Relaxed structures: SrPtPb

Biaxial strain was applied to SrPtPb in the (001) plane. Positive strain is tensile. Indices refer to the conventional cell of the ordered crystal (P213). The atoms and the rest of the lattice relaxed, so that the only stress is the imposed one.

SrPtPb (P213), -1.5% biaxial strain in the (001) plane, relaxed in r2SCAN (VASP):
{"group": "P2_12_12_1", "cell": {"a": 7.013, "b": 7.013, "c": 7.243}, "sites": [["Pb", "4a", 0.0576, 0.5583, 0.9433], ["Pt", "4a", 0.1942, 0.3088, 0.6952], ["Sr", "4a", 0.0637, 0.0642, 0.0637]]}

SrPtPb (P213), -1.5% biaxial strain in the (001) plane, relaxed in PBEsol (VASP):
{"group": "P2_12_12_1", "cell": {"a": 6.956, "b": 6.956, "c": 7.185}, "sites": [["Pb", "4a", 0.0571, 0.5581, 0.9439], ["Pt", "4a", 0.1971, 0.3058, 0.6984], ["Sr", "4a", 0.0622, 0.0629, 0.062]]}

SrPtPb (P213), +1.5% biaxial strain in the (001) plane, relaxed in r2SCAN (VASP):
{"group": "P2_12_12_1", "cell": {"a": 7.006, "b": 7.227, "c": 7.227}, "sites": [["Pb", "4a", 0.0604, 0.5606, 0.9405], ["Pt", "4a", 0.1913, 0.3087, 0.6951], ["Sr", "4a", 0.0632, 0.0634, 0.0621]]}

SrPtPb (P213), +1.5% biaxial strain in the (001) plane, relaxed in PBEsol (VASP):
{"group": "P2_12_12_1", "cell": {"a": 6.951, "b": 7.168, "c": 7.168}, "sites": [["Pb", "4a", 0.0606, 0.5606, 0.9405], ["Pt", "4a", 0.1941, 0.3058, 0.6977], ["Sr", "4a", 0.0624, 0.0624, 0.0611]]}

SrPtPb (P213), +3% biaxial strain in the (001) plane, relaxed in r2SCAN (VASP):
{"group": "P2_12_12_1", "cell": {"a": 6.899, "b": 7.333, "c": 7.333}, "sites": [["Pb", "4a", 0.0625, 0.5641, 0.9388], ["Pt", "4a", 0.1891, 0.3117, 0.6968], ["Sr", "4a", 0.064, 0.0649, 0.0613]]}

SrPtPb (P213), +3% biaxial strain in the (001) plane, relaxed in PBEsol (VASP):
{"group": "P2_12_12_1", "cell": {"a": 6.844, "b": 7.274, "c": 7.274}, "sites": [["Pb", "4a", 0.0628, 0.5644, 0.939], ["Pt", "4a", 0.1916, 0.3091, 0.6994], ["Sr", "4a", 0.0636, 0.0641, 0.0603]]}

SrPtPb (P213), +3% biaxial strain in the (001) plane, other dimensions held, relaxed in r2SCAN (VASP):
{"group": "P2_12_12_1", "cell": {"a": 7.12, "b": 7.333, "c": 7.333}, "sites": [["Pb", "4a", 0.0635, 0.5648, 0.9359], ["Pt", "4a", 0.1903, 0.3113, 0.6929], ["Sr", "4a", 0.0606, 0.0612, 0.0597]]}

SrPtPb (P213), +3% biaxial strain in the (001) plane, other dimensions held, relaxed in PBEsol (VASP):
{"group": "P2_12_12_1", "cell": {"a": 7.062, "b": 7.274, "c": 7.274}, "sites": [["Pb", "4a", 0.0645, 0.5658, 0.9352], ["Pt", "4a", 0.1927, 0.309, 0.6953], ["Sr", "4a", 0.0606, 0.061, 0.0592]]}
